Relaxed structures: Im-3m W(100) on R-3m LaCuO2(01-12)

7 cells of W(100) on 3 of LaCuO2(01-12), with [02-1] along [20-2-1]; the film is strained by +2.5% and −2.8% in the plane and +0.3% along its normal. The learned potential PET-MAD placed the film on the substrate, for up to three pairs of terminations. DFT then relaxed up to 6 Å on each side of the interface, with the rest of the substrate held and the rest of the film rigid, and the same atoms of each slab alone.

The interface (Cu18La18O36W56), relaxed in r2SCAN+rVV10:
128
Lattice="3.8319 6.0539 0 -7.6638 6.0539 0 0 0 43.2" pbc="T T F"
O -3.828 4.649 6.971
O 0.004 4.649 6.971
O -3.828 10.703 6.971
Cu 0.007 2.964 7.546
La -5.744 5.849 7.455
La -1.912 5.849 7.455
La 1.919 5.849 7.455
Cu -3.825 9.018 7.546
Cu 0.007 9.018 7.546
O 0.005 1.242 8.05
O -3.827 7.296 8.05
O 0.005 7.296 8.05
O -5.743 5.856 9.805
O -1.911 5.856 9.805
O 1.921 5.856 9.805
La 0 1.182 10.448
La -3.832 7.236 10.448
La 0 7.236 10.448
Cu -1.912 4.185 10.474
Cu 1.92 4.185 10.474
Cu -1.912 10.239 10.474
O -1.915 2.508 11.119
O -5.747 8.562 11.119
O -1.915 8.562 11.119
O 0 1.064 12.882
O -3.832 7.118 12.882
O 0 7.118 12.882
La -1.916 2.416 13.54
Cu -3.832 5.443 13.54
Cu 0 5.443 13.54
La -5.748 8.47 13.54
La -1.916 8.47 13.54
Cu -3.832 11.497 13.54
O -3.832 3.768 14.197
O 0 3.768 14.197
O -3.832 9.822 14.197
O -1.916 2.276 15.971
O -5.748 8.33 15.971
O -1.916 8.33 15.971
La -3.832 3.628 16.629
La 0 3.628 16.629
Cu -5.748 6.655 16.629
Cu -1.916 6.655 16.629
Cu 1.916 6.655 16.629
La -3.832 9.682 16.629
O -5.748 4.981 17.287
O -1.916 4.981 17.287
O 1.916 4.981 17.287
O -3.838 3.436 19.048
O 0.031 3.478 19.047
O -3.841 9.45 19.083
Cu 0.077 1.779 19.543
Cu -0.037 7.803 19.598
La -1.917 4.735 19.742
La 1.945 4.82 19.719
Cu -3.848 7.77 19.699
La -5.756 4.703 19.811
O -7.568 6.181 20.186
O -0.065 6.157 20.258
O -3.836 6.115 20.389
O 1.981 5.178 22.026
O -1.855 4.685 22.144
O -5.845 4.905 22.259
La -0.022 0.416 22.578
La 0.072 6.17 22.632
La -3.782 5.971 22.775
O -2.007 1.668 23.561
O -5.65 7.396 23.686
Cu -1.701 3.716 23.893
O -1.92 7.051 24.014
Cu -2.38 10.43 24.177
Cu -4.828 9.079 24.272
W -5.593 6.796 25.549
W 1.787 7.586 25.492
W -2.549 8.213 25.482
W 0.444 3.572 25.576
W 3.148 5.025 25.641
W -1.2 5.729 25.57
W -3.94 4.144 25.668
W 0.001 1.152 27.079
W -1.708 3.667 27.093
W 1.057 5.492 27.105
W -3.362 6.272 27.09
W -0.533 8.038 27.081
W -4.934 8.908 27.059
W -2.24 10.626 27.059
W 0.521 3.291 28.679
W -3.889 4.141 28.71
W -1.14 5.87 28.696
W -5.51 6.747 28.693
W 1.624 7.611 28.732
W -2.77 8.462 28.662
W -4.396 11.073 28.7
W -0.025 1.125 30.256
W -1.677 3.719 30.258
W 1.07 5.448 30.259
W -3.323 6.31 30.251
W -0.581 8.037 30.251
W -4.958 8.907 30.25
W -2.225 10.629 30.252
W 0.514 3.285 31.854
W -3.865 4.15 31.854
W -1.128 5.879 31.854
W -5.507 6.744 31.854
W 1.609 7.609 31.854
W -2.77 8.474 31.854
W -4.413 11.069 31.854
W -0.033 1.123 33.402
W -1.675 3.718 33.402
W 1.062 5.447 33.402
W -3.317 6.312 33.402
W -0.58 8.042 33.402
W -4.96 8.907 33.402
W -2.223 10.636 33.402
W 0.516 3.286 35.052
W -3.863 4.151 35.052
W -1.126 5.88 35.052
W -5.505 6.745 35.052
W 1.611 7.61 35.052
W -2.768 8.475 35.052
W -4.411 11.069 35.052
W -0.027 1.12 36.453
W -1.669 3.715 36.453
W 1.068 5.444 36.453
W -3.311 6.309 36.453
W -0.574 8.039 36.453
W -4.953 8.903 36.453
W -2.216 10.633 36.453

The strained slab of Im-3m W(100) alone (W56), relaxed in r2SCAN+rVV10:
56
Lattice="3.8319 6.0539 0 -7.6638 6.0539 0 0 0 24" pbc="T T F"
W -2.279 2.339 6.576
W 0.277 3.558 6.579
W -4.117 4.472 6.578
W 3.009 5.451 6.607
W -1.32 6.446 6.637
W -5.618 7.433 6.604
W -2.832 9.296 6.582
W 0.871 5.998 8.007
W -3.469 6.878 8.012
W -5.123 9.465 8.049
W -0.215 1.627 8.076
W -1.831 4.313 8.059
W -6.209 5.187 8.071
W -0.757 8.561 8.06
W 0.342 3.835 9.649
W -2.392 2.108 9.662
W -4.032 4.712 9.66
W 3.072 5.561 9.69
W -1.298 6.436 9.698
W -5.666 7.31 9.69
W -2.931 9.039 9.654
W -0.205 1.673 11.231
W -1.841 4.277 11.232
W -6.22 5.146 11.231
W 0.891 6.003 11.225
W -3.485 6.87 11.226
W -0.752 8.596 11.231
W -5.128 9.463 11.232
W -2.392 2.113 12.832
W 0.345 3.842 12.832
W -4.034 4.707 12.832
W 3.082 5.572 12.832
W -1.297 6.437 12.832
W -5.676 7.302 12.832
W -2.939 9.031 12.832
W -0.202 1.681 14.379
W -1.844 4.275 14.379
W -6.223 5.14 14.379
W 0.893 6.005 14.379
W -3.486 6.87 14.379
W -0.749 8.599 14.379
W -5.128 9.464 14.379
W -2.39 2.114 16.03
W 0.347 3.843 16.03
W -4.032 4.708 16.03
W 3.084 5.573 16.03
W -1.295 6.438 16.03
W -5.674 7.303 16.03
W -2.937 9.032 16.03
W -0.195 1.677 17.431
W -1.837 4.272 17.431
W -6.217 5.137 17.431
W 0.9 6.002 17.431
W -3.48 6.867 17.431
W -0.743 8.596 17.431
W -5.122 9.461 17.431
